Relaxed structures from a DFT study of Sn on Si's site at the Frank partial of interstitial type in Si (Fd-3m)

They can include metastable forms and reference structures, such as a clean host or a free molecule. Learned potentials proposed many of the starting structures, and made any amorphous part.

The defect in the dipole's cell (Si623Sn), relaxed in r2SCAN:
624
Lattice="20.0514 -20.3168 -0.0005 20.2121 20.3168 -0.0013 0 0 15.3992" pbc="T T T"
Si 25.354 -12.397 0.018
Si 18.645 -9.76 0.018
Si 14.113 -9.166 0.004
Si 20.893 -9.012 0.037
Si 14.131 -6.774 0.042
Si 25.556 6.792 0.04
Si 18.795 9.021 0.037
Si 25.575 9.184 0.002
Si 21.042 9.772 0.017
Si 14.336 12.399 0.017
Si 25.367 -10.055 0.055
Si 27.651 -9.529 0.097
Si 27.647 -7.149 0.11
Si 20.918 -6.66 0.075
Si 29.921 -6.601 0.104
Si 23.196 -5.973 0.095
Si 16.366 -5.9 0.066
Si 29.949 -4.223 0.122
Si 23.241 -3.595 0.133
Si 16.38 -3.52 0.116
Si 11.798 -2.814 0.119
Si 18.658 -2.739 0.125
Si 21.03 2.751 0.124
Si 27.869 2.869 0.089
Si 23.306 3.536 0.113
Si 16.447 3.604 0.137
Si 23.322 5.916 0.064
Si 16.491 5.98 0.097
Si 9.775 6.56 0.129
Si 18.769 6.67 0.076
Si 12.039 7.14 0.115
Si 12.037 9.52 0.096
Si 14.32 10.056 0.055
Si 25.528 -2.885 0.154
Si 25.475 -0.454 0.24
Si 18.706 -0.366 0.189
Si 20.981 0.378 0.188
Si 14.162 2.893 0.164
Si 9.756 4.163 0.174
Si 27.692 0.384 0.278
Si 14.171 0.472 0.277
Si 11.912 -0.297 0.423
Si 8.303 -1.34 1.473
Si 31.409 1.355 1.497
Si 6.016 -1.137 1.598
Si 33.693 1.148 1.595
Si 35.857 -1.947 1.736
Si 33.749 -1.115 1.653
Si 5.957 1.125 1.656
Si 3.848 1.955 1.74
Si 37.818 1.979 1.736
Si 22.093 18.349 1.733
Si 19.753 -19.148 1.752
Si 17.56 -15.997 1.839
Si 6.386 -4.768 1.841
Si 8.504 -3.636 1.84
Si 31.183 3.65 1.844
Si 33.303 4.781 1.843
Si 22.131 16.008 1.835
Si 19.947 19.158 1.751
Si 24.118 -16.062 1.87
Si 19.754 -15.206 1.856
Si 26.44 -13.253 1.943
Si 13.077 -13.209 1.87
Si 19.749 -12.876 1.898
Si 15.261 -12.233 1.89
Si 21.983 -12.15 1.919
Si 15.27 -9.875 1.926
Si 10.806 -9.576 1.892
Si 17.498 -9.019 1.946
Si 10.854 -7.197 1.888
Si 33.333 -4.731 1.898
Si 35.628 -4.246 1.868
Si 6.362 4.739 1.897
Si 28.837 7.212 1.889
Si 22.191 9.033 1.945
Si 28.884 9.591 1.891
Si 24.418 9.892 1.924
Si 17.704 12.155 1.918
Si 24.428 12.248 1.886
Si 19.938 12.885 1.896
Si 26.612 13.223 1.866
Si 13.252 13.258 1.942
Si 19.937 15.216 1.854
Si 28.738 -10.442 2.027
Si 22.001 -9.817 1.959
Si 24.274 -9.196 1.982
Si 31.003 -7.503 2.033
Si 24.29 -6.837 2.017
Si 17.516 -6.657 1.987
Si 26.565 -6.229 2.04
Si 12.975 -6.033 1.97
Si 19.779 -5.882 2.005
Si 12.965 -3.596 2.034
Si 19.812 -3.518 2.046
Si 15.225 -2.738 2.048
Si 24.461 2.755 2.046
Si 19.878 3.53 2.046
Si 26.72 3.616 2.032
Si 19.911 5.894 2.004
Si 26.713 6.052 1.97
Si 13.105 6.206 2.044
Si 22.172 6.672 1.985
Si 15.385 6.827 2.018
Si 8.692 7.495 2.038
Si 15.407 9.19 1.982
Si 17.682 9.819 1.959
Si 10.955 10.437 2.026
Si 26.603 -3.83 2.07
Si 28.91 -3.347 2.092
Si 22.101 -2.786 2.063
Si 22.125 -0.409 2.121
Si 17.565 0.421 2.121
Si 17.59 2.798 2.064
Si 10.79 3.155 2.134
Si 13.068 3.799 2.08
Si 15.3 -0.342 2.174
Si 24.392 0.36 2.17
Sn 28.788 -0.748 2.388
Si 10.877 0.718 2.422
Si 8.828 -0.07 3.335
Si 30.984 0.131 3.419
Si 5.039 -1.927 3.545
Si 32.589 -1.58 3.598
Si 2.885 -1.159 3.648
Si 7.156 1.595 3.576
Si 34.659 1.939 3.551
Si 20.764 -18.343 3.682
Si 36.849 -1.143 3.666
Si 2.849 1.154 3.664
Si 36.814 1.171 3.651
Si 18.935 18.355 3.68
Si 20.832 -16.001 3.776
Si 23.048 -15.264 3.797
Si 16.465 -15.229 3.77
Si 23.076 -12.951 3.841
Si 16.428 -12.907 3.811
Si 18.641 -12.1 3.827
Si 11.953 -10.232 3.819
Si 9.706 -6.542 3.803
Si 5.183 -4.216 3.756
Si 9.727 -4.152 3.788
Si 32.252 -3.865 3.819
Si 7.444 3.881 3.818
Si 29.966 4.173 3.796
Si 34.509 4.229 3.758
Si 29.985 6.562 3.807
Si 32.121 7.721 3.799
Si 27.737 10.25 3.817
Si 21.049 12.113 3.825
Si 27.783 12.614 3.795
Si 23.261 12.921 3.807
Si 16.614 12.959 3.84
Si 23.226 15.242 3.766
Si 16.646 15.273 3.797
Si 18.861 16.013 3.775
Si 25.355 -12.395 3.869
Si 25.369 -10.052 3.906
Si 18.646 -9.759 3.868
Si 27.654 -9.524 3.949
Si 14.114 -9.165 3.854
Si 20.894 -9.01 3.887
Si 14.132 -6.773 3.892
Si 20.92 -6.658 3.927
Si 23.199 -5.97 3.946
Si 16.366 -5.9 3.915
Si 23.322 5.916 3.915
Si 16.491 5.98 3.946
Si 18.769 6.67 3.926
Si 25.556 6.793 3.892
Si 18.795 9.021 3.886
Si 25.575 9.184 3.852
Si 12.037 9.521 3.949
Si 21.043 9.772 3.866
Si 14.32 10.056 3.905
Si 14.336 12.399 3.868
Si 27.653 -7.142 3.964
Si 29.926 -6.584 3.985
Si 29.948 -4.199 4.032
Si 23.247 -3.59 3.984
Si 16.38 -3.52 3.965
Si 25.537 -2.879 4.01
Si 11.798 -2.814 3.968
Si 18.658 -2.739 3.974
Si 18.706 -0.366 4.037
Si 20.98 0.378 4.037
Si 21.03 2.751 3.975
Si 14.162 2.893 4.014
Si 27.877 2.867 3.991
Si 23.307 3.535 3.965
Si 16.447 3.604 3.986
Si 9.756 4.164 4.024
Si 9.775 6.561 3.979
Si 12.039 7.14 3.966
Si 25.503 -0.447 4.143
Si 14.171 0.472 4.126
Si 11.912 -0.297 4.272
Si 27.717 0.4 4.4
Si 8.303 -1.34 5.322
Si 6.016 -1.136 5.447
Si 31.441 1.384 5.38
Si 33.771 -1.112 5.532
Si 5.956 1.125 5.505
Si 33.719 1.151 5.475
Si 19.753 -19.147 5.602
Si 35.873 -1.948 5.603
Si 3.847 1.956 5.59
Si 37.819 1.98 5.587
Si 22.093 18.35 5.582
Si 19.946 19.159 5.602
Si 24.118 -16.061 5.719
Si 17.562 -15.995 5.689
Si 19.756 -15.203 5.706
Si 13.082 -13.202 5.721
Si 19.753 -12.872 5.748
Si 15.264 -12.229 5.74
Si 10.806 -9.574 5.742
Si 10.854 -7.196 5.738
Si 6.386 -4.768 5.69
Si 33.333 -4.729 5.745
Si 35.63 -4.246 5.721
Si 8.504 -3.636 5.689
Si 31.195 3.674 5.7
Si 6.362 4.739 5.747
Si 33.315 4.79 5.697
Si 28.835 7.218 5.741
Si 28.883 9.595 5.742
Si 24.428 12.249 5.736
Si 19.938 12.885 5.746
Si 26.612 13.224 5.715
Si 19.937 15.216 5.704
Si 22.131 16.009 5.685
Si 26.441 -13.252 5.793
Si 21.988 -12.144 5.769
Si 15.271 -9.873 5.776
Si 22.009 -9.808 5.809
Si 24.284 -9.181 5.832
Si 17.499 -9.018 5.796
Si 17.516 -6.657 5.837
Si 12.975 -6.033 5.82
Si 26.707 6.067 5.828
Si 22.172 6.672 5.835
Si 22.19 9.034 5.794
Si 15.407 9.19 5.832
Si 17.682 9.82 5.808
Si 24.418 9.892 5.774
Si 17.704 12.155 5.767
Si 13.253 13.26 5.793
Si 28.739 -10.442 5.877
Si 31.005 -7.507 5.893
Si 24.307 -6.817 5.866
Si 26.588 -6.198 5.89
Si 19.777 -5.882 5.855
Si 26.625 -3.788 5.926
Si 12.965 -3.596 5.883
Si 19.81 -3.519 5.895
Si 22.097 -2.786 5.913
Si 15.225 -2.738 5.897
Si 17.59 2.798 5.914
Si 24.457 2.754 5.9
Si 19.877 3.531 5.895
Si 26.71 3.637 5.897
Si 13.068 3.799 5.929
Si 19.91 5.894 5.854
Si 13.105 6.206 5.894
Si 15.385 6.827 5.868
Si 8.693 7.496 5.889
Si 10.956 10.435 5.881
Si 28.901 -3.138 5.97
Si 22.104 -0.41 5.978
Si 15.3 -0.342 6.023
Si 17.565 0.421 5.97
Si 24.363 0.356 6.031
Si 10.79 3.156 5.983
Si 28.82 -0.69 6.296
Si 10.876 0.718 6.271
Si 8.828 -0.07 7.184
Si 30.873 0.09 7.206
Si 5.04 -1.926 7.395
Si 32.543 -1.582 7.434
Si 7.156 1.595 7.425
Si 34.681 1.945 7.418
Si 20.764 -18.342 7.532
Si 2.885 -1.158 7.498
Si 36.863 -1.142 7.526
Si 2.849 1.155 7.514
Si 36.83 1.171 7.51
Si 18.945 18.354 7.537
Si 20.833 -16 7.626
Si 23.049 -15.262 7.647
Si 16.471 -15.226 7.622
Si 5.183 -4.215 7.606
Si 9.726 -4.151 7.637
Si 29.964 4.174 7.645
Si 34.516 4.234 7.613
Si 32.121 7.721 7.649
Si 27.782 12.616 7.645
Si 23.226 15.244 7.615
Si 16.647 15.272 7.648
Si 18.863 16.012 7.626
Si 16.431 -12.905 7.661
Si 23.078 -12.948 7.69
Si 25.357 -12.391 7.718
Si 18.644 -12.098 7.677
Si 11.952 -10.232 7.669
Si 18.648 -9.758 7.718
Si 14.113 -9.165 7.704
Si 20.896 -9.009 7.737
Si 14.131 -6.774 7.742
Si 9.705 -6.541 7.653
Si 32.25 -3.869 7.666
Si 7.445 3.881 7.668
Si 29.983 6.563 7.656
Si 25.551 6.801 7.746
Si 18.794 9.021 7.736
Si 25.572 9.19 7.705
Si 21.042 9.773 7.715
Si 27.736 10.252 7.667
Si 21.049 12.113 7.674
Si 14.337 12.4 7.718
Si 23.261 12.923 7.656
Si 16.615 12.959 7.691
Si 25.372 -10.047 7.755
Si 27.656 -9.518 7.797
Si 27.654 -7.135 7.812
Si 20.921 -6.658 7.775
Si 29.918 -6.553 7.822
Si 23.2 -5.969 7.795
Si 16.365 -5.9 7.765
Si 23.242 -3.592 7.834
Si 16.378 -3.52 7.815
Si 11.797 -2.814 7.818
Si 18.655 -2.739 7.824
Si 21.026 2.752 7.826
Si 27.891 2.836 7.819
Si 23.303 3.536 7.816
Si 16.446 3.604 7.835
Si 23.32 5.917 7.765
Si 16.49 5.98 7.796
Si 9.775 6.56 7.829
Si 18.768 6.67 7.775
Si 12.04 7.139 7.817
Si 12.038 9.519 7.8
Si 14.321 10.056 7.755
Si 29.937 -4.152 7.861
Si 25.528 -2.881 7.86
Si 18.698 -0.366 7.891
Si 20.969 0.379 7.892
Si 14.161 2.892 7.863
Si 9.757 4.164 7.874
Si 25.513 -0.458 7.973
Si 14.17 0.471 7.975
Si 11.911 -0.297 8.121
Si 27.775 0.313 8.136
Si 8.304 -1.339 9.172
Si 31.397 1.355 9.189
Si 6.017 -1.136 9.297
Si 33.685 1.149 9.308
Si 35.85 -1.945 9.444
Si 33.74 -1.113 9.365
Si 5.957 1.125 9.355
Si 3.849 1.957 9.439
Si 37.828 1.982 9.444
Si 22.097 18.349 9.435
Si 19.76 -19.147 9.456
Si 17.566 -15.994 9.541
Si 6.386 -4.766 9.54
Si 8.504 -3.635 9.539
Si 31.189 3.652 9.543
Si 33.308 4.783 9.545
Si 22.133 16.008 9.536
Si 19.952 19.159 9.456
Si 24.119 -16.06 9.569
Si 19.759 -15.202 9.556
Si 26.441 -13.251 9.642
Si 13.079 -13.208 9.57
Si 19.754 -12.871 9.598
Si 15.263 -12.232 9.59
Si 21.989 -12.143 9.618
Si 15.27 -9.875 9.626
Si 10.806 -9.575 9.592
Si 17.499 -9.019 9.646
Si 10.853 -7.196 9.588
Si 33.331 -4.73 9.595
Si 35.627 -4.245 9.569
Si 6.363 4.74 9.596
Si 28.834 7.217 9.589
Si 22.189 9.036 9.644
Si 28.882 9.595 9.591
Si 24.415 9.899 9.623
Si 17.705 12.154 9.618
Si 24.427 12.253 9.586
Si 19.939 12.884 9.596
Si 26.612 13.225 9.566
Si 13.251 13.261 9.641
Si 19.939 15.215 9.554
Si 28.739 -10.439 9.726
Si 22.009 -9.808 9.659
Si 24.285 -9.18 9.682
Si 31 -7.491 9.732
Si 24.306 -6.816 9.716
Si 17.516 -6.657 9.686
Si 26.587 -6.198 9.74
Si 12.974 -6.033 9.67
Si 19.778 -5.882 9.704
Si 12.964 -3.597 9.733
Si 19.809 -3.518 9.745
Si 15.223 -2.738 9.747
Si 24.461 2.752 9.745
Si 19.873 3.532 9.744
Si 26.721 3.617 9.731
Si 19.908 5.895 9.704
Si 26.711 6.055 9.669
Si 13.106 6.203 9.743
Si 22.169 6.674 9.685
Si 15.385 6.826 9.718
Si 8.693 7.498 9.738
Si 15.408 9.189 9.681
Si 17.683 9.819 9.658
Si 10.954 10.445 9.725
Si 26.623 -3.789 9.774
Si 28.902 -3.144 9.823
Si 22.096 -2.786 9.762
Si 22.116 -0.409 9.819
Si 17.556 0.422 9.82
Si 17.586 2.798 9.764
Si 10.79 3.155 9.833
Si 13.068 3.797 9.779
Si 15.294 -0.343 9.874
Si 24.383 0.355 9.87
Si 28.819 -0.702 10.117
Si 10.877 0.717 10.122
Si 8.828 -0.07 11.035
Si 30.865 0.084 11.048
Si 5.043 -1.927 11.245
Si 32.537 -1.584 11.283
Si 2.89 -1.158 11.349
Si 7.156 1.595 11.275
Si 34.659 1.938 11.255
Si 20.77 -18.341 11.383
Si 36.847 -1.143 11.369
Si 2.854 1.155 11.364
Si 36.814 1.17 11.353
Si 18.934 18.354 11.382
Si 20.835 -15.999 11.477
Si 23.05 -15.262 11.497
Si 16.467 -15.229 11.471
Si 16.429 -12.907 11.51
Si 23.078 -12.948 11.54
Si 18.642 -12.099 11.527
Si 11.952 -10.233 11.518
Si 9.705 -6.541 11.503
Si 5.183 -4.216 11.457
Si 9.726 -4.151 11.487
Si 32.248 -3.871 11.517
Si 7.445 3.881 11.518
Si 29.964 4.168 11.49
Si 34.512 4.228 11.46
Si 29.984 6.559 11.503
Si 32.12 7.719 11.497
Si 25.572 9.19 11.549
Si 27.736 10.253 11.516
Si 21.049 12.113 11.525
Si 27.782 12.616 11.495
Si 23.261 12.923 11.508
Si 16.615 12.958 11.539
Si 23.227 15.243 11.467
Si 16.647 15.272 11.495
Si 18.862 16.012 11.474
Si 25.357 -12.392 11.568
Si 25.371 -10.048 11.604
Si 18.646 -9.759 11.567
Si 27.656 -9.52 11.647
Si 14.113 -9.166 11.553
Si 20.895 -9.01 11.587
Si 14.131 -6.774 11.591
Si 20.919 -6.659 11.625
Si 23.198 -5.97 11.644
Si 16.365 -5.901 11.615
Si 23.319 5.918 11.612
Si 16.49 5.98 11.646
Si 18.768 6.67 11.626
Si 25.55 6.801 11.585
Si 18.794 9.021 11.587
Si 12.038 9.518 11.642
Si 21.042 9.773 11.566
Si 14.321 10.055 11.604
Si 14.336 12.399 11.566
Si 27.653 -7.137 11.661
Si 29.917 -6.557 11.671
Si 29.935 -4.157 11.712
Si 23.24 -3.593 11.683
Si 16.378 -3.521 11.665
Si 25.526 -2.883 11.707
Si 11.797 -2.814 11.669
Si 18.655 -2.74 11.674
Si 18.696 -0.367 11.734
Si 20.966 0.379 11.729
Si 21.025 2.752 11.672
Si 27.889 2.834 11.663
Si 14.161 2.892 11.714
Si 23.301 3.537 11.659
Si 16.446 3.604 11.687
Si 9.757 4.163 11.723
Si 9.775 6.56 11.677
Si 12.04 7.138 11.662
Si 25.514 -0.459 11.82
Si 14.17 0.471 11.827
Si 11.911 -0.297 11.973
Si 27.778 0.311 11.953
Si 8.304 -1.34 13.023
Si 31.393 1.35 13.037
Si 6.018 -1.136 13.148
Si 33.733 -1.117 13.217
Si 5.958 1.125 13.206
Si 33.68 1.145 13.156
Si 19.756 -19.147 13.301
Si 35.845 -1.946 13.293
Si 3.849 1.956 13.29
Si 37.823 1.98 13.284
Si 22.095 18.349 13.282
Si 19.949 19.159 13.299
Si 24.119 -16.062 13.419
Si 17.562 -15.995 13.389
Si 19.757 -15.203 13.406
Si 13.078 -13.209 13.419
Si 19.752 -12.872 13.448
Si 15.261 -12.233 13.439
Si 10.806 -9.575 13.442
Si 10.853 -7.196 13.437
Si 6.386 -4.768 13.391
Si 33.335 -4.734 13.443
Si 35.629 -4.247 13.417
Si 8.504 -3.636 13.39
Si 31.188 3.649 13.39
Si 6.362 4.739 13.446
Si 33.306 4.781 13.393
Si 28.835 7.215 13.436
Si 28.883 9.593 13.44
Si 24.428 12.249 13.436
Si 19.938 12.884 13.446
Si 26.612 13.224 13.416
Si 19.938 15.215 13.403
Si 22.132 16.009 13.385
Si 26.44 -13.253 13.491
Si 21.987 -12.145 13.468
Si 15.269 -9.876 13.475
Si 22.007 -9.81 13.508
Si 24.282 -9.184 13.531
Si 17.498 -9.02 13.495
Si 17.515 -6.658 13.536
Si 12.975 -6.033 13.52
Si 26.706 6.065 13.509
Si 22.171 6.672 13.535
Si 22.19 9.034 13.494
Si 15.407 9.19 13.532
Si 17.682 9.819 13.508
Si 24.418 9.892 13.474
Si 17.704 12.154 13.467
Si 13.252 13.256 13.49
Si 28.738 -10.444 13.574
Si 31.004 -7.514 13.569
Si 24.304 -6.82 13.566
Si 26.585 -6.204 13.589
Si 19.776 -5.884 13.553
Si 26.62 -3.795 13.621
Si 12.965 -3.597 13.583
Si 19.808 -3.52 13.594
Si 22.095 -2.788 13.61
Si 15.225 -2.738 13.597
Si 17.59 2.798 13.614
Si 24.453 2.755 13.59
Si 19.876 3.53 13.595
Si 26.707 3.637 13.562
Si 13.068 3.799 13.629
Si 19.91 5.894 13.554
Si 13.105 6.206 13.593
Si 15.384 6.827 13.568
Si 8.692 7.494 13.587
Si 10.956 10.429 13.568
Si 28.897 -3.15 13.669
Si 22.1 -0.411 13.657
Si 15.3 -0.342 13.724
Si 17.565 0.421 13.671
Si 24.353 0.357 13.699
Si 10.79 3.156 13.683
Si 28.818 -0.696 13.936
Si 10.877 0.718 13.972
Si 8.829 -0.07 14.886
Si 30.856 0.084 14.903
Si 5.04 -1.927 15.095
Si 32.527 -1.588 15.134
Si 7.157 1.595 15.126
Si 34.668 1.941 15.093
Si 20.764 -18.344 15.231
Si 2.886 -1.159 15.198
Si 36.854 -1.144 15.212
Si 2.85 1.154 15.214
Si 36.82 1.169 15.197
Si 18.939 18.354 15.228
Si 20.832 -16.002 15.326
Si 23.048 -15.264 15.347
Si 16.465 -15.229 15.32
Si 5.182 -4.216 15.306
Si 9.727 -4.152 15.337
Si 29.964 4.169 15.336
Si 34.509 4.229 15.309
Si 32.119 7.719 15.347
Si 27.783 12.613 15.345
Si 23.226 15.242 15.316
Si 16.646 15.272 15.346
Si 18.862 16.012 15.324
Si 23.075 -12.952 15.39
Si 16.428 -12.908 15.36
Si 18.64 -12.1 15.376
Si 11.952 -10.234 15.368
Si 9.706 -6.542 15.353
Si 32.254 -3.88 15.365
Si 7.445 3.88 15.368
Si 29.983 6.558 15.352
Si 27.737 10.249 15.366
Si 21.049 12.113 15.375
Si 23.261 12.922 15.357
Si 16.614 12.958 15.389
